Relaxed crystal structures

NdNi2Sb2 (P4/nmm), relaxed in r2SCAN:
{"group": "P4/nmm", "origin": 2, "cell": {"a": 4.45, "c": 9.977}, "sites": [["Nd", "2c", 0.25, 0.25, 0.2383], ["Ni", "2a", 0.75, 0.25, 0], ["Ni", "2c", 0.25, 0.25, 0.6231], ["Sb", "2b", 0.75, 0.25, 0.5], ["Sb", "2c", 0.25, 0.25, 0.874]]}

NdNi2Ge2 (I4/mmm), relaxed in r2SCAN:
{"group": "I4/mmm", "cell": {"a": 4.129, "c": 9.779}, "sites": [["Nd", "2a", 0, 0, 0], ["Ni", "4d", 0, 0.5, 0.25], ["Ge", "4e", 0, 0, 0.3666]]}

ThNi2Sn2 (P4/nmm), relaxed in r2SCAN:
{"group": "P4/nmm", "origin": 2, "cell": {"a": 4.415, "c": 10.101}, "sites": [["Th", "2c", 0.25, 0.25, 0.2325], ["Ni", "2a", 0.75, 0.25, 0], ["Ni", "2c", 0.25, 0.25, 0.6277], ["Sn", "2b", 0.75, 0.25, 0.5], ["Sn", "2c", 0.25, 0.25, 0.8742]]}

NdNi2As2 (P4/nmm), relaxed in r2SCAN:
{"group": "P4/nmm", "origin": 2, "cell": {"a": 4.195, "c": 9.375}, "sites": [["Nd", "2c", 0.25, 0.25, 0.2476], ["Ni", "2a", 0.75, 0.25, 0], ["Ni", "2c", 0.25, 0.25, 0.6175], ["As", "2b", 0.75, 0.25, 0.5], ["As", "2c", 0.25, 0.25, 0.8715]]}

NdNi2As2 (P4/nmm), relaxed in LDA:
{"group": "P4/nmm", "origin": 2, "cell": {"a": 4.115, "c": 9.265}, "sites": [["Nd", "2c", 0.25, 0.25, 0.2475], ["Ni", "2a", 0.75, 0.25, 0], ["Ni", "2c", 0.25, 0.25, 0.6196], ["As", "2b", 0.75, 0.25, 0.5], ["As", "2c", 0.25, 0.25, 0.8719]]}

ThNi2Sb2 (P4/nmm), relaxed in r2SCAN:
{"group": "P4/nmm", "origin": 2, "cell": {"a": 4.498, "c": 9.764}, "sites": [["Th", "2c", 0.25, 0.25, 0.232], ["Ni", "2a", 0.75, 0.25, 0], ["Ni", "2c", 0.25, 0.25, 0.6216], ["Sb", "2b", 0.75, 0.25, 0.5], ["Sb", "2c", 0.25, 0.25, 0.875]]}

LaNi2Sn2 (P4/nmm), relaxed in r2SCAN:
{"group": "P4/nmm", "origin": 2, "cell": {"a": 4.474, "c": 10.154}, "sites": [["La", "2c", 0.25, 0.25, 0.2408], ["Ni", "2a", 0.75, 0.25, 0], ["Ni", "2c", 0.25, 0.25, 0.6271], ["Sn", "2b", 0.75, 0.25, 0.5], ["Sn", "2c", 0.25, 0.25, 0.8778]]}

Ni2RhZn2 (C2/m), relaxed in r2SCAN:
{"group": "I2/m", "cell": {"a": 5.745, "b": 3.692, "c": 5.735, "beta": 89.23}, "sites": [["Rh", "2a", 0, 0, 0], ["Ni", "4i", 0.1959, 0, 0.3968], ["Zn", "4i", 0.4082, 0, 0.7994]]}

Ni2IrZn2 (C2/m), relaxed in r2SCAN:
{"group": "I2/m", "cell": {"a": 5.718, "b": 3.713, "c": 5.795, "beta": 90.42}, "sites": [["Ir", "2a", 0, 0, 0], ["Ni", "4i", 0.1986, 0, 0.3939], ["Zn", "4i", 0.4073, 0, 0.7996]]}

Ni2IrZn2 (C2/m), relaxed in r2SCAN:
{"group": "C2/m", "cell": {"a": 21.15, "b": 5.354, "c": 4.36, "beta": 92.87}, "sites": [["Ni", "2a", 0, 0, 0], ["Ni", "2b", 0, 0.5, 0], ["Ni", "4h", 0, 0.2607, 0.5], ["Ir", "4i", 0.0967, 0, 0.3968], ["Ni", "4i", 0.597, 0, 0.3898], ["Zn", "8j", 0.0961, 0.2534, 0.8929], ["Ni", "4i", 0.1991, 0, 0.7956], ["Ir", "4i", 0.6979, 0, 0.7953], ["Zn", "8j", 0.1996, 0.2475, 0.2944]]}

Ni2IrGa2 (Immm), relaxed in LDA:
{"group": "Immm", "cell": {"a": 19.015, "b": 6.844, "c": 3.714}, "sites": [["Ni", "2a", 0, 0, 0], ["Ni", "2d", 0.5, 0, 0.5], ["Ni", "4h", 0, 0.2573, 0.5], ["Ir", "4f", 0.6002, 0.5, 0], ["Ni", "4e", 0.5961, 0, 0], ["Ga", "8n", 0.0888, 0.256, 0], ["Ni", "4e", 0.2018, 0, 0], ["Ir", "4f", 0.1982, 0.5, 0], ["Ga", "8n", 0.6973, 0.7465, 0]]}

Ni2RhZn2 (Cmmm), relaxed in r2SCAN:
{"group": "Cmmm", "cell": {"a": 19.943, "b": 4.002, "c": 3.046}, "sites": [["Ni", "2a", 0, 0, 0], ["Ni", "2c", 0.5, 0, 0.5], ["Ni", "4g", 0.5941, 0, 0], ["Zn", "4h", 0.093, 0, 0.5], ["Rh", "4g", 0.195, 0, 0], ["Zn", "4h", 0.6974, 0, 0.5]]}

TbNi2Sb2 (P4/nmm), relaxed in r2SCAN:
{"group": "P4/nmm", "origin": 2, "cell": {"a": 4.389, "c": 9.958}, "sites": [["Tb", "2c", 0.25, 0.25, 0.2336], ["Ni", "2a", 0.75, 0.25, 0], ["Ni", "2c", 0.25, 0.25, 0.6261], ["Sb", "2b", 0.75, 0.25, 0.5], ["Sb", "2c", 0.25, 0.25, 0.8727]]}
